Relaxed crystal structures

ScGaHfO5 (I4/mmm), relaxed in r2SCAN:
{"group": "I4/mmm", "cell": {"a": 5.218, "c": 15.684}, "sites": [["Sc", "4d", 0, 0.5, 0.25], ["Ga", "4e", 0, 0, 0.1151], ["Hf", "4e", 0, 0, 0.3796], ["O", "2a", 0, 0, 0], ["O", "2b", 0, 0, 0.5], ["O", "16m", 0.2437, 0.2437, 0.1676]]}

ScGaHfO5 (C2/c), relaxed in r2SCAN:
{"group": "C2/c", "cell": {"a": 14.551, "b": 6.417, "c": 9.536, "beta": 121.35}, "sites": [["Hf", "8f", 0.5325, 0.7543, 0.4592], ["Sc", "8f", 0.1396, 0.3516, 0.8447], ["Ga", "8f", 0.3074, 0.6035, 0.1843], ["O", "8f", 0.428, 0.4952, 0.3642], ["O", "8f", 0.3948, 0.818, 0.1876], ["O", "8f", 0.1823, 0.669, 0.1676], ["O", "8f", 0.2935, 0.4284, 0.0245], ["O", "8f", 0.0266, 0.391, 0.9142]]}

ScGaHfO5 (Cmc21), relaxed in r2SCAN:
{"group": "Cmc2_1", "cell": {"a": 3.854, "b": 10.224, "c": 10.311}, "sites": [["Sc", "4a", 0, 0.1923, 0.25], ["Hf", "4a", 0, 0.1295, 0.5597], ["Ga", "4a", 0, 0.1358, 0.9285], ["O", "4a", 0, 0.7761, 0.2534], ["O", "4a", 0, 0.0606, 0.1026], ["O", "4a", 0, 0.0422, 0.3776], ["O", "4a", 0, 0.3162, 0.075], ["O", "4a", 0, 0.3024, 0.4325]]}

ScGaHfO5 (C2/m), relaxed in r2SCAN:
{"group": "C2/m", "cell": {"a": 12.752, "b": 3.193, "c": 11.025, "beta": 93.56}, "sites": [["Sc", "4i", 0.3309, 0, 0.1006], ["Ga", "4i", 0.0679, 0, 0.1543], ["Hf", "4i", 0.7377, 0, 0.3705], ["O", "4i", 0.1647, 0, 0.0336], ["O", "4i", 0.8109, 0, 0.2125], ["O", "4i", 0.4941, 0, 0.1366], ["O", "4i", 0.1411, 0, 0.3031], ["O", "4i", 0.3176, 0, 0.4491]]}

ScGaHfO5 (Cc), relaxed in r2SCAN:
{"group": "Cc", "cell": {"a": 15.319, "b": 5.107, "c": 5.614, "beta": 124.64}, "sites": [["Hf", "4a", 0, 0.2462, 0], ["Sc", "4a", 0.8072, 0.2499, 0.0669], ["Ga", "4a", 0.1839, 0.2568, 0.922], ["O", "4a", 0.0486, 0.5851, 0.2554], ["O", "4a", 0.9514, 0.0821, 0.2389], ["O", "4a", 0.84, 0.6153, 0.2516], ["O", "4a", 0.1544, 0.0791, 0.2363], ["O", "4a", 0.2406, 0.5509, 0.246]]}

ScGaHfO5 (P-1), relaxed in r2SCAN:
{"group": "P-1", "cell": {"a": 7.802, "b": 8.753, "c": 6.257, "alpha": 91.45, "beta": 101.26, "gamma": 105.82}, "sites": [["Sc", "2i", 0.345, 0.7013, 0.4591], ["Hf", "2i", 0.3004, 0.6967, 0.9469], ["Sc", "2i", 0.1053, 0.381, 0.6201], ["Hf", "2i", 0.1206, 0.9268, 0.1851], ["Ga", "2i", 0.2955, 0.0615, 0.7192], ["Ga", "2i", 0.286, 0.3362, 0.1726], ["O", "2i", 0.1016, 0.1459, 0.1111], ["O", "2i", 0.1328, 0.6902, 0.1806], ["O", "2i", 0.2639, 0.4564, 0.9385], ["O", "2i", 0.279, 0.9301, 0.9449], ["O", "2i", 0.0994, 0.1471, 0.6662], ["O", "2i", 0.1284, 0.6321, 0.6344], ["O", "2i", 0.2826, 0.4504, 0.4208], ["O", "2i", 0.2968, 0.9432, 0.4723], ["O", "2i", 0.4971, 0.2705, 0.2309], ["O", "2i", 0.498, 0.2366, 0.7697]]}

ScGaHfO5 (P2/m), relaxed in r2SCAN:
{"group": "P2/m", "cell": {"a": 10.918, "b": 3.191, "c": 11.824, "beta": 98.83}, "sites": [["Hf", "1b", 0, 0.5, 0], ["Hf", "1f", 0, 0.5, 0.5], ["Hf", "2m", 0.6836, 0, 0.4092], ["Sc", "2m", 0.3031, 0, 0.0775], ["Sc", "2n", 0.3816, 0.5, 0.3255], ["Ga", "2m", 0.0902, 0, 0.2632], ["Ga", "2n", 0.5965, 0.5, 0.1478], ["O", "2m", 0.257, 0, 0.2535], ["O", "2n", 0.4263, 0.5, 0.1508], ["O", "2n", 0.1896, 0.5, 0.034], ["O", "2m", 0.497, 0, 0.3639], ["O", "2n", 0.0527, 0.5, 0.3337], ["O", "2m", 0.6286, 0, 0.0777], ["O", "2m", 1.0033, 0, 0.1163], ["O", "2n", 0.6891, 0.5, 0.2923], ["O", "2n", 0.6817, 0.5, 0.519], ["O", "2m", 0.8818, 0, 0.4526]]}

ScGaHfO5 (P2/m), relaxed in r2SCAN:
{"group": "P2/m", "cell": {"a": 10.935, "b": 3.193, "c": 23.644, "beta": 98.93}, "sites": [["Hf", "1a", 0, 0, 0], ["Hf", "1c", 0, 0, 0.5], ["Hf", "2n", 0.6858, 0.5, 0.2041], ["Hf", "2m", 0.3693, 0, 0.408], ["Hf", "2n", 0.6844, 0.5, 0.4536], ["Sc", "2m", 0.9882, 0, 0.2429], ["Sc", "2n", 0.0678, 0.5, 0.3667], ["Sc", "2m", 0.3838, 0, 0.1645], ["Sc", "2n", 0.3023, 0.5, 0.04], ["Ga", "2m", 0.7764, 0, 0.3357], ["Ga", "2n", 0.282, 0.5, 0.2775], ["Ga", "2m", 0.5948, 0, 0.0727], ["Ga", "2n", 0.0915, 0.5, 0.1311], ["O", "2m", 0.9435, 0, 0.3308], ["O", "2n", 0.1124, 0.5, 0.2789], ["O", "2n", 0.8756, 0.5, 0.2207], ["O", "2m", 0.1842, 0, 0.385], ["O", "2n", 0.7384, 0.5, 0.37], ["O", "2m", 0.3153, 0, 0.2428], ["O", "2m", 0.6899, 0, 0.2621], ["O", "2n", 0.3744, 0.5, 0.3506], ["O", "2n", 0.3616, 0.5, 0.4645], ["O", "2n", 0.0131, 0.5, 0.4452], ["O", "2m", 0.5656, 0, 0.4289], ["O", "2m", 0.8057, 0, 0.4733], ["O", "2m", 0.4264, 0, 0.0765], ["O", "2n", 0.2599, 0.5, 0.1278], ["O", "2n", 0.496, 0.5, 0.1869], ["O", "2m", 0.19, 0, 0.0175], ["O", "2n", 0.6283, 0.5, 0.0382], ["O", "2m", 0.0577, 0, 0.1653], ["O", "2m", 0.6815, 0, 0.1464], ["O", "2n", 1.0039, 0.5, 0.0577]]}

ScGaHfO5 (P-1), relaxed in r2SCAN:
{"group": "P-1", "cell": {"a": 10.951, "b": 6.378, "c": 11.822, "alpha": 90.01, "beta": 98.88, "gamma": 90.01}, "sites": [["Hf", "2i", 0.001, 0.25, -0.0003], ["Hf", "2i", -0.0009, 0.2467, 0.5002], ["Sc", "2i", 0.6878, 0.0013, 0.4071], ["Hf", "2i", 0.6897, 0.4975, 0.4074], ["Sc", "2i", 0.3034, -0.0013, 0.076], ["Sc", "2i", 0.3034, 0.5013, 0.0764], ["Hf", "2i", 0.384, 0.2484, 0.3308], ["Sc", "2i", 0.3822, 0.751, 0.3302], ["Ga", "2i", 0.0893, 0.0007, 0.2638], ["Ga", "2i", 0.0899, 0.4995, 0.2635], ["Ga", "2i", 0.5971, 0.2502, 0.1481], ["Ga", "2i", 0.5949, 0.7499, 0.1496], ["O", "2i", 0.2569, 0.0051, 0.2547], ["O", "2i", 0.2573, 0.4952, 0.2542], ["O", "2i", 0.4259, 0.2502, 0.1533], ["O", "2i", 0.4244, 0.7501, 0.1512], ["O", "2i", 0.1899, 0.2498, 0.0336], ["O", "2i", 0.189, 0.7502, 0.0343], ["O", "2i", 0.4948, 0.0026, 0.3638], ["O", "2i", 0.4965, 0.497, 0.3644], ["O", "2i", 0.0524, 0.2504, 0.3334], ["O", "2i", 0.054, 0.7497, 0.333], ["O", "2i", 0.6262, -0.0005, 0.0768], ["O", "2i", 0.6257, 0.5006, 0.076], ["O", "2i", 0.0041, 0.0005, 0.1163], ["O", "2i", 0.0042, 0.4995, 0.1162], ["O", "2i", 0.6883, 0.2537, 0.291], ["O", "2i", 0.6864, 0.7462, 0.2922], ["O", "2i", 0.6814, 0.2541, 0.5191], ["O", "2i", 0.6816, 0.7458, 0.5207], ["O", "2i", 0.8832, -0.0012, 0.4533], ["O", "2i", 0.8828, 0.5011, 0.4515]]}

ScGaHfO5 (Pm), relaxed in r2SCAN:
{"group": "Pm", "cell": {"a": 10.923, "b": 6.384, "c": 11.828, "beta": 98.93}, "sites": [["Hf", "1a", 0, 0, 0], ["Hf", "1b", -0.001, 0.5, 0.0002], ["Sc", "1a", 0.0024, 0, 0.502], ["Hf", "1b", 0.0032, 0.5, 0.5021], ["Hf", "2c", 0.6937, 0.2502, 0.4108], ["Hf", "2c", 0.3132, 0.2518, 0.5929], ["Sc", "2c", 0.3022, 0.2513, 0.0755], ["Sc", "2c", 0.698, 0.25, 0.9216], ["Hf", "1a", 0.3843, 0, 0.3274], ["Sc", "1b", 0.3839, 0.5, 0.3269], ["Sc", "1a", 0.6181, 0, 0.674], ["Sc", "1b", 0.6171, 0.5, 0.6738], ["Ga", "2c", 0.0888, 0.248, 0.2653], ["Ga", "2c", 0.9103, 0.2482, 0.7357], ["Ga", "1a", 0.5989, 0, 0.1471], ["Ga", "1b", 0.5961, 0.5, 0.1472], ["Ga", "1a", 0.405, 0, 0.8518], ["Ga", "1b", 0.4054, 0.5, 0.8531], ["O", "2c", 0.2587, 0.2461, 0.2553], ["O", "2c", 0.7429, 0.2508, 0.7471], ["O", "2c", 0.4977, 0.2462, 0.3631], ["O", "2c", 0.5021, 0.2491, 0.6377], ["O", "2c", 0.6272, 0.2501, 0.0768], ["O", "2c", 0.372, 0.2496, 0.9224], ["O", "2c", 0.0061, 0.2501, 0.1166], ["O", "2c", 0.9955, 0.2504, 0.8847], ["O", "2c", 0.8821, 0.2546, 0.4525], ["O", "2c", 0.1217, 0.2535, 0.5479], ["O", "1a", 0.4272, 0, 0.1536], ["O", "1b", 0.4256, 0.5, 0.1515], ["O", "1a", 0.5746, 0, 0.85], ["O", "1b", 0.5745, 0.5, 0.85], ["O", "1a", 0.1911, 0, 0.0337], ["O", "1b", 0.1904, 0.5, 0.0337], ["O", "1a", 0.8107, 0, 0.9684], ["O", "1b", 0.8103, 0.5, 0.9688], ["O", "1a", 0.0547, 0, 0.3336], ["O", "1b", 0.0559, 0.5, 0.3338], ["O", "1a", 0.9473, 0, 0.6681], ["O", "1b", 0.9475, 0.5, 0.6675], ["O", "1a", 0.6896, 0, 0.292], ["O", "1b", 0.6873, 0.5, 0.2919], ["O", "1a", 0.3108, 0, 0.7081], ["O", "1b", 0.3111, 0.5, 0.7092], ["O", "1a", 0.6802, 0, 0.5177], ["O", "1b", 0.6784, 0.5, 0.5174], ["O", "1a", 0.3214, 0, 0.48], ["O", "1b", 0.3231, 0.5, 0.482]]}

ScGaHfO5 (Pnma), relaxed in r2SCAN:
{"group": "Pnma", "cell": {"a": 7.863, "b": 3.304, "c": 13.883}, "sites": [["Sc", "4c", 0.0784, 0.25, 0.1009], ["Hf", "4c", 0.3847, 0.75, 0.2114], ["Ga", "4c", 0.1862, 0.25, 0.4202], ["O", "4c", 0.3456, 0.25, 0.3169], ["O", "4c", 0.3657, 0.25, 0.5065], ["O", "4c", 0.3394, 0.25, 0.1305], ["O", "4c", 0.1064, 0.75, 0.2035], ["O", "4c", 0.0828, 0.75, 0.4049]]}

ScGaHfO5 (P2/m), relaxed in r2SCAN+rVV10:
{"group": "P2/m", "cell": {"a": 10.893, "b": 3.189, "c": 23.571, "beta": 98.79}, "sites": [["Hf", "1a", 0, 0, 0], ["Hf", "1c", 0, 0, 0.5], ["Hf", "2n", 0.6859, 0.5, 0.2042], ["Hf", "2m", 0.3701, 0, 0.4077], ["Hf", "2n", 0.6845, 0.5, 0.4539], ["Sc", "2m", 0.9886, 0, 0.2431], ["Sc", "2n", 0.0678, 0.5, 0.3666], ["Sc", "2m", 0.3836, 0, 0.1642], ["Sc", "2n", 0.3026, 0.5, 0.0401], ["Ga", "2m", 0.776, 0, 0.3359], ["Ga", "2n", 0.2827, 0.5, 0.2774], ["Ga", "2m", 0.5956, 0, 0.0728], ["Ga", "2n", 0.0908, 0.5, 0.1311], ["O", "2m", 0.9435, 0, 0.3309], ["O", "2n", 0.1127, 0.5, 0.2789], ["O", "2n", 0.8758, 0.5, 0.2211], ["O", "2m", 0.1846, 0, 0.3849], ["O", "2n", 0.7384, 0.5, 0.3703], ["O", "2m", 0.3155, 0, 0.2426], ["O", "2m", 0.6887, 0, 0.2624], ["O", "2n", 0.3762, 0.5, 0.3503], ["O", "2n", 0.3625, 0.5, 0.4644], ["O", "2n", 0.0125, 0.5, 0.4451], ["O", "2m", 0.566, 0, 0.4289], ["O", "2m", 0.8058, 0, 0.4738], ["O", "2m", 0.4267, 0, 0.0764], ["O", "2n", 0.2597, 0.5, 0.1278], ["O", "2n", 0.4959, 0.5, 0.1866], ["O", "2m", 0.1901, 0, 0.0178], ["O", "2n", 0.6287, 0.5, 0.0382], ["O", "2m", 0.0574, 0, 0.1654], ["O", "2m", 0.6828, 0, 0.1464], ["O", "2n", 0.0025, 0.5, 0.0578]]}

ScGaHfO5 (Pnma), relaxed in r2SCAN+rVV10:
{"group": "Pnma", "cell": {"a": 7.826, "b": 3.301, "c": 13.788}, "sites": [["Sc", "4c", 0.0745, 0.25, 0.1009], ["Hf", "4c", 0.3807, 0.75, 0.2113], ["Ga", "4c", 0.1815, 0.25, 0.4226], ["O", "4c", 0.3403, 0.25, 0.3173], ["O", "4c", 0.3658, 0.25, 0.5069], ["O", "4c", 0.3365, 0.25, 0.1299], ["O", "4c", 0.1027, 0.75, 0.204], ["O", "4c", 0.0777, 0.75, 0.4074]]}

LuGaHfO5 (P2/m), relaxed in r2SCAN:
{"group": "P2/m", "cell": {"a": 11.11, "b": 3.255, "c": 24.158, "beta": 99.3}, "sites": [["Hf", "1a", 0, 0, 0], ["Hf", "1c", 0, 0, 0.5], ["Hf", "2n", 0.6863, 0.5, 0.2076], ["Hf", "2m", 0.3748, 0, 0.4119], ["Hf", "2n", 0.6873, 0.5, 0.4539], ["Lu", "2m", 0.9915, 0, 0.2408], ["Lu", "2n", 0.07, 0.5, 0.3685], ["Lu", "2m", 0.3818, 0, 0.1685], ["Lu", "2n", 0.3064, 0.5, 0.0373], ["Ga", "2m", 0.7766, 0, 0.3374], ["Ga", "2n", 0.2879, 0.5, 0.2841], ["Ga", "2m", 0.5974, 0, 0.0783], ["Ga", "2n", 0.0919, 0.5, 0.1278], ["O", "2m", 0.9409, 0, 0.3312], ["O", "2n", 0.1191, 0.5, 0.2803], ["O", "2n", 0.8719, 0.5, 0.2184], ["O", "2m", 0.1942, 0, 0.388], ["O", "2n", 0.741, 0.5, 0.3713], ["O", "2m", 0.3176, 0, 0.2504], ["O", "2m", 0.6948, 0, 0.2644], ["O", "2n", 0.3788, 0.5, 0.3559], ["O", "2n", 0.3639, 0.5, 0.4668], ["O", "2n", 0.0118, 0.5, 0.4478], ["O", "2m", 0.5702, 0, 0.4305], ["O", "2m", 0.8065, 0, 0.4736], ["O", "2m", 0.4309, 0, 0.0785], ["O", "2n", 0.2579, 0.5, 0.1272], ["O", "2n", 0.501, 0.5, 0.1925], ["O", "2m", 0.186, 0, 0.0146], ["O", "2n", 0.6275, 0.5, 0.0444], ["O", "2m", 0.0616, 0, 0.1611], ["O", "2m", 0.6785, 0, 0.1511], ["O", "2n", 1.0064, 0.5, 0.0561]]}

LuGaHfO5 (Pnma), relaxed in r2SCAN:
{"group": "Pnma", "cell": {"a": 7.842, "b": 3.395, "c": 14.458}, "sites": [["Lu", "4c", 0.0948, 0.25, 0.0986], ["Hf", "4c", 0.4025, 0.75, 0.2143], ["Ga", "4c", 0.1914, 0.25, 0.4098], ["O", "4c", 0.358, 0.25, 0.3147], ["O", "4c", 0.3555, 0.25, 0.5024], ["O", "4c", 0.3667, 0.25, 0.1375], ["O", "4c", 0.1242, 0.75, 0.2026], ["O", "4c", 0.0988, 0.75, 0.3958]]}

ScGaHfO5 (Pnnm), relaxed in r2SCAN:
{"group": "Pnnm", "cell": {"a": 8.506, "b": 8.698, "c": 6.33}, "sites": [["Hf", "4e", 0, 0, 0.2451], ["Sc", "4g", 0.36, 0.1254, 0.5], ["Ga", "4g", 0.2382, 0.2427, 0], ["O", "4g", 0.424, 0.3641, 0.5], ["O", "4g", 0.419, 0.3659, 0], ["O", "4g", 0.096, 0.3963, 0], ["O", "8h", 0.2157, 0.1237, 0.2405]]}

ScGaHfO5 (Cmc21), relaxed in r2SCAN:
{"group": "Cmc2_1", "cell": {"a": 3.899, "b": 10.236, "c": 10.156}, "sites": [["Ga", "4a", 0, 0.1786, 0.25], ["Hf", "4a", 0, 0.1354, 0.5638], ["Sc", "4a", 0, 0.1432, 0.9282], ["O", "4a", 0, 0.7459, 0.2426], ["O", "4a", 0, 0.0522, 0.1141], ["O", "4a", 0, 0.0462, 0.3807], ["O", "4a", 0, 0.3088, 0.0793], ["O", "4a", 0, 0.2941, 0.4183]]}

ScGaHfO5 (P21/m), relaxed in r2SCAN:
{"group": "P2_1/m", "cell": {"a": 7.501, "b": 3.337, "c": 7.876, "beta": 98.7}, "sites": [["Sc", "2e", 0.0348, 0.25, 0.1877], ["Ga", "2e", 0.6709, 0.25, 0.4952], ["Hf", "2e", 0.3592, 0.25, 0.8532], ["O", "2e", 0.1212, 0.25, 0.9487], ["O", "2e", 0.4284, 0.25, 0.5901], ["O", "2e", 0.4738, 0.25, 0.1147], ["O", "2e", 0.7945, 0.25, 0.2918], ["O", "2e", 0.8394, 0.25, 0.6857]]}

ScGaHfO5 (P-1), relaxed in r2SCAN+rVV10:
{"group": "P-1", "cell": {"a": 6.061, "b": 7.71, "c": 8.357, "alpha": 67.95, "beta": 89.52, "gamma": 76.18}, "sites": [["Sc", "2i", 0.0763, 0.12, 0.2949], ["Sc", "2i", 0.1989, 0.6299, 0.4849], ["Ga", "2i", 0.278, 0.8771, 0.0435], ["Ga", "2i", 0.4653, 0.3791, 0.202], ["Hf", "2i", 0.156, 0.3697, 0.8937], ["Hf", "2i", 0.3731, 0.1558, 0.6131], ["O", "2i", 0.0177, 0.8332, 0.9616], ["O", "2i", 0.078, 0.1092, 0.552], ["O", "2i", 0.0953, 0.3915, 0.6484], ["O", "2i", 0.1525, 0.4205, 0.1312], ["O", "2i", 0.2204, 0.6562, 0.7325], ["O", "2i", 0.2905, 0.8443, 0.2771], ["O", "2i", 0.3337, 0.0919, 0.874], ["O", "2i", 0.4179, 0.4073, 0.4264], ["O", "2i", 0.4294, 0.117, 0.3416], ["O", "2i", 0.4927, 0.6541, 0.0398]]}
